Relaxed crystal structures

KI2 (I4/mmm), relaxed in r2SCAN+rVV10:
{"group": "I4/mmm", "cell": {"a": 4.65, "c": 24.277}, "sites": [["K", "4e", 0, 0, 0.1464], ["I", "4e", 0, 0, 0.3059], ["I", "4e", 0, 0, 0.4407]]}

KAgI2 (Pna21), relaxed in r2SCAN+rVV10:
{"group": "Pna2_1", "cell": {"a": 6.994, "b": 12.235, "c": 6.882}, "sites": [["K", "4a", -0.0521, 0.6251, 0], ["Ag", "4a", 0.0754, 0.1231, 0.0815], ["I", "4a", 0.0482, 0.0941, 0.4994], ["I", "4a", 0.4758, 0.1549, 0.9991]]}

KLiI2 (I-42d), relaxed in r2SCAN+rVV10:
{"group": "I-42d", "cell": {"a": 8.136, "c": 8.872}, "sites": [["Li", "4a", 0, 0, 0], ["K", "4b", 0, 0, 0.5], ["I", "8d", 0.1845, 0.25, 0.125]]}

K2SrI4 (Imma), relaxed in r2SCAN+rVV10:
{"group": "Imma", "cell": {"a": 9.316, "b": 9.594, "c": 15.571}, "sites": [["K", "4e", 0, 0.25, 0.1372], ["Sr", "4b", 0, 0, 0.5], ["K", "4d", 0.25, 0.25, 0.75], ["I", "8h", 0, 0.0076, 0.2919], ["I", "8i", 0.2571, 0.25, -0.0191]]}

Rb5K4I9 (P4/m), relaxed in r2SCAN+rVV10:
{"group": "P4/m", "cell": {"a": 11.467, "c": 7.123}, "sites": [["K", "4j", 0.3202, 0.8949, 0], ["Rb", "4k", 0.3939, 0.1986, 0.5], ["Rb", "1c", 0.5, 0.5, 0], ["I", "4k", 0.3064, 0.8986, 0.5], ["I", "4j", 0.3871, 0.1963, 0], ["I", "1d", 0.5, 0.5, 0.5]]}

Rb3K2I5 (C2/m), relaxed in r2SCAN+rVV10:
{"group": "C2/m", "cell": {"a": 26.218, "b": 7.148, "c": 11.478, "beta": 105.63}, "sites": [["K", "4i", -0.0498, 0, 0.2924], ["K", "4i", 0.1435, 0, 0.1884], ["Rb", "4i", 0.089, 0.5, 0.4425], ["Rb", "4i", 0.1821, 0.5, -0.0892], ["Rb", "4i", 0.2763, 0.5, 0.3658], ["I", "4i", -0.0489, 0.5, 0.2798], ["I", "4i", 0.1411, 0.5, 0.1839], ["I", "4i", 0.0867, 0, 0.435], ["I", "4i", 0.1763, 0, -0.0894], ["I", "4i", 0.2731, 0, 0.3651]]}

K2Tl3I5 (C2/m), relaxed in r2SCAN+rVV10:
{"group": "C2/m", "cell": {"a": 25.27, "b": 6.933, "c": 11.06, "beta": 105.16}, "sites": [["K", "4i", -0.049, 0, 0.2852], ["K", "4i", 0.1439, 0, 0.1882], ["Tl", "4i", 0.0875, 0.5, 0.448], ["Tl", "4i", 0.18, 0.5, -0.0908], ["Tl", "4i", 0.271, 0.5, 0.3629], ["I", "4i", -0.047, 0.5, 0.2703], ["I", "4i", 0.1377, 0.5, 0.1817], ["I", "4i", 0.0893, 0, 0.4418], ["I", "4i", 0.1801, 0, -0.0912], ["I", "4i", 0.276, 0, 0.3689]]}

KSrI3 (Pnma), relaxed in r2SCAN+rVV10:
{"group": "Pbnm", "cell": {"a": 8.041, "b": 8.983, "c": 12.052}, "sites": [["K", "4c", -0.0457, 0.1052, 0.25], ["Sr", "4b", 0.5, 0, 0], ["I", "4c", 0.1452, 0.4535, 0.25], ["I", "8d", 0.6671, 0.3171, 0.0686]]}

Rb3K2I5 (C2/m), relaxed in r2SCAN:
{"group": "C2/m", "cell": {"a": 26.689, "b": 7.229, "c": 11.655, "beta": 105.76}, "sites": [["K", "4i", -0.051, 0, 0.2969], ["K", "4i", 0.1463, 0, 0.1897], ["Rb", "4i", 0.0882, 0.5, 0.4363], ["Rb", "4i", 0.1817, 0.5, -0.0902], ["Rb", "4i", 0.2774, 0.5, 0.3682], ["I", "4i", -0.0503, 0.5, 0.2856], ["I", "4i", 0.1439, 0.5, 0.1852], ["I", "4i", 0.0859, 0, 0.4297], ["I", "4i", 0.1761, 0, -0.0901], ["I", "4i", 0.2744, 0, 0.367]]}

K2ZnI4 (Cmcm), relaxed in r2SCAN+rVV10:
{"group": "Cmcm", "cell": {"a": 8.395, "b": 13.032, "c": 11.183}, "sites": [["K", "4a", 0, 0, 0], ["K", "4c", 0, 0.7065, 0.25], ["Zn", "4c", 0, 0.3665, 0.25], ["I", "8f", 0, 0.2563, 0.0574], ["I", "8g", 0.2528, 0.484, 0.25]]}

K2Ag3I5 (P3m1), relaxed in r2SCAN+rVV10:
{"group": "P3m1", "cell": {"a": 4.672, "c": 20.068}, "sites": [["I", "1a", 0, 0, 0], ["Ag", "1b", "1/3", "2/3", 0.0555], ["I", "1b", "1/3", "2/3", 0.1924], ["K", "1a", 0, 0, 0.2884], ["I", "1c", "2/3", "1/3", 0.4053], ["Ag", "1b", "1/3", "2/3", 0.4581], ["I", "1b", "1/3", "2/3", 0.5953], ["Ag", "1c", "2/3", "1/3", 0.6436], ["I", "1c", "2/3", "1/3", 0.7812], ["K", "1b", "1/3", "2/3", 0.8775]]}

Rb3K2I5 (C2/m), relaxed in r2SCAN+rVV10:
{"group": "C2/m", "cell": {"a": 16.032, "b": 7.199, "c": 16.088, "beta": 89.84}, "sites": [["K", "4i", 0.3478, 0, 0.048], ["K", "4i", 0.0458, 0, 0.1462], ["Rb", "4i", 0.2458, 0.5, 0.2448], ["Rb", "4i", -0.0532, 0.5, 0.3452], ["Rb", "4i", 0.1489, 0, 0.4494], ["I", "4i", 0.3508, 0.5, 0.0453], ["I", "4i", 0.0447, 0.5, 0.1422], ["I", "4i", 0.2439, 0, 0.242], ["I", "4i", -0.0508, 0, 0.344], ["I", "4i", 0.1486, 0.5, 0.4495]]}
